Relaxed surfaces of SnSBiAs (R3m)

Miller indices refer to the conventional cell with roughly a = 4.1 Å, c = 21.9 Å. A slab's termination, or an adsorbate's site, needn't be the most stable one. Unless it was free, the lattice is the bulk crystal's, which may come from another functional.

A (0001) slab (2 As, 2 Bi, 2 S and 2 Sn atoms), relaxed in r2SCAN+rVV10 with the first 4 atoms held:
8
Lattice="4.0979 0 0 -2.049 3.5489 0 0 0 26.5194" pbc="T T F"
Sn 2.049 1.183 10.76
S 0 0 12.097
Bi 0 2.366 14.422
As 2.049 1.183 15.928
Bi 0 0 7.219
As 0 2.366 8.705
Sn 0 0 18.031
S 0 2.366 19.264

A (10-14) slab (5 As, 5 Bi, 5 S and 5 Sn atoms), relaxed in r2SCAN+rVV10 with the first 4 atoms held:
20
Lattice="4.0979 0 0 0 8.6093 0 0 0 26.6089" pbc="T T F"
Bi 0 4.249 13.16
Sn 0 8.499 13.196
As 2.049 6.158 13.32
S 2.049 1.657 13.449
As 2.049 1.792 7.47
Sn 0 4.283 7.459
Bi 0 8.548 7.464
S 2.049 5.953 7.592
S 0 8.088 10.108
Bi 2.049 2.034 10.285
As 0 3.96 10.263
Sn 2.049 6.274 10.28
As 0 8.211 16.143
Bi 2.049 6.284 16.233
Sn 2.049 1.939 16.39
S 0 3.74 16.392
Sn 0 4.123 19.038
S 2.049 5.83 18.968
Bi 0 8.494 19.011
As 2.049 1.712 19.164

A (1 0 -1 10) slab (7 As, 7 Bi, 7 S and 7 Sn atoms), relaxed in r2SCAN+rVV10 with the first 12 atoms held:
28
Lattice="4.0979 0 0 0 13.8446 0 0 0 27.8372" pbc="T T F"
Bi 0 5.57 11.389
Sn 2.049 12.458 11.445
As 0 10.396 12.56
S 2.049 3.351 12.761
Bi 2.049 8.603 13.232
Sn 0 1.646 13.289
As 2.049 13.428 14.404
S 0 6.384 14.605
Sn 2.049 4.679 15.132
Bi 0 11.635 15.076
As 0 2.616 16.247
S 2.049 9.416 16.448
S 0 8.329 7.396
Sn 2.049 6.77 7.88
As 0 4.193 9.004
S 2.049 11.3 9.129
Sn 0 9.675 9.643
Bi 2.049 2.594 9.928
As 2.049 7.354 10.673
S 0 0.317 11.027
Bi 2.049 0.805 16.941
Sn 0 7.822 17.166
As 2.049 5.602 17.935
S 0 12.371 18.069
Bi 0 3.874 18.706
Sn 2.049 10.851 18.718
As 0 8.691 19.915
Bi 2.049 6.934 20.442

A (10-17) slab (7 As, 7 Bi, 7 S and 7 Sn atoms), relaxed in r2SCAN+rVV10 with the first 12 atoms held:
28
Lattice="4.0979 0 0 -2.049 10.9682 0 0 0 29.7705" pbc="T T F"
S 2.049 4.613 11.884
Sn 0 2.843 12.118
As 2.049 0.623 12.87
Bi 2.049 9.71 13.232
S 0 7.292 14.212
Sn 2.049 5.523 14.445
As 0 3.302 15.198
Bi 2.049 1.422 15.559
S 2.049 9.972 16.539
Sn 0 8.202 16.772
As 2.049 5.982 17.525
Bi 0 4.101 17.886
S 0 10.332 7.399
Sn 2.049 8.704 7.619
As 0 6.098 8.384
Bi 2.049 4.35 8.958
S 0 1.925 9.603
Sn 2.049 0.226 9.86
As 2.049 8.929 10.476
Bi 0 7.089 10.964
S 2.049 1.73 18.908
Sn 2.049 10.962 19.356
As 0 8.67 19.696
Bi 2.049 6.825 20.195
S 0 4.398 20.876
Sn 2.049 2.777 21.332
As 0 0.438 22.179
Bi 0 9.579 22.39
